Relaxed surfaces of AuTa3 (P4/nmm)

Miller indices refer to the conventional cell with roughly a = 3.3 Å, c = 13.3 Å. A slab's termination, or an adsorbate's site, needn't be the most stable one. Unless it was free, the lattice is the bulk crystal's, which may come from another functional.

A (105) slab (12 Au and 36 Ta atoms), relaxed in r2SCAN:
48
Lattice="3.3434 0 0 0 20.9997 0 0 0 26.7763" pbc="T T F"
Au 0.836 20.942 7.401
Ta 2.508 2.231 7.943
Ta 0.836 4.45 8.182
Ta 2.508 6.668 8.488
Ta 0.836 8.89 8.779
Au 2.508 15.718 8.802
Ta 2.508 11.184 8.869
Ta 0.836 13.48 9.009
Au 0.836 18.164 9.134
Ta 2.508 20.465 9.586
Ta 0.836 1.798 10.037
Ta 2.508 4.065 10.416
Ta 0.836 6.366 10.777
Ta 2.508 8.632 11.025
Ta 0.836 10.929 11.08
Au 2.508 13.197 11.192
Au 0.836 15.52 11.187
Ta 2.508 17.81 11.38
Ta 0.836 20.052 11.778
Ta 2.508 1.358 12.251
Ta 0.836 3.728 12.755
Ta 2.508 6.011 13.092
Ta 0.836 8.266 13.328
Au 2.508 10.546 13.328
Au 0.836 12.822 13.448
Ta 2.508 15.103 13.448
Ta 0.836 17.358 13.685
Ta 2.508 19.641 14.022
Ta 0.836 1.011 14.525
Ta 2.508 3.316 14.998
Ta 0.836 5.559 15.396
Au 2.508 7.849 15.589
Au 0.836 10.172 15.584
Ta 2.508 12.44 15.696
Ta 0.836 14.737 15.752
Ta 2.508 17.003 15.999
Ta 0.836 19.304 16.36
Ta 2.508 0.571 16.739
Ta 0.836 2.904 17.191
Au 2.508 5.205 17.643
Ta 2.508 9.888 17.768
Ta 0.836 12.185 17.907
Au 0.836 7.65 17.974
Ta 2.508 14.479 17.998
Ta 0.836 16.701 18.288
Ta 2.508 18.918 18.594
Ta 0.836 0.138 18.834
Au 2.508 2.427 19.375

A (104) slab (10 Au and 30 Ta atoms), relaxed in r2SCAN:
40
Lattice="3.3434 0 0 0 18.4495 0 0 0 24.2085" pbc="T T F"
Au 2.508 13.507 7.152
Au 0.836 15.988 7.284
Ta 0.836 2.186 7.621
Ta 0.836 11.312 7.585
Ta 2.508 18.365 7.584
Ta 2.508 4.439 7.723
Ta 2.508 9.001 7.666
Ta 0.836 6.701 7.794
Ta 2.508 15.879 9.522
Au 0.836 13.57 9.55
Ta 0.836 18.178 9.736
Au 2.508 11.251 9.781
Ta 2.508 2.037 9.868
Ta 0.836 8.974 9.884
Ta 0.836 4.376 10.023
Ta 2.508 6.67 10.049
Ta 2.508 13.389 11.84
Ta 0.836 15.669 11.85
Ta 2.508 17.989 12.004
Au 0.836 11.111 12.058
Ta 0.836 1.945 12.205
Au 2.508 8.823 12.151
Ta 2.508 4.266 12.358
Ta 0.836 6.545 12.369
Ta 0.836 13.264 14.16
Ta 2.508 15.558 14.185
Ta 2.508 10.96 14.324
Ta 0.836 17.897 14.341
Au 0.836 8.684 14.428
Ta 2.508 1.756 14.473
Ta 0.836 4.056 14.686
Au 2.508 6.365 14.658
Ta 2.508 13.233 16.414
Ta 0.836 10.933 16.543
Ta 0.836 15.495 16.485
Ta 0.836 1.569 16.625
Ta 2.508 8.623 16.624
Ta 2.508 17.748 16.587
Au 2.508 3.947 16.925
Au 0.836 6.427 17.056
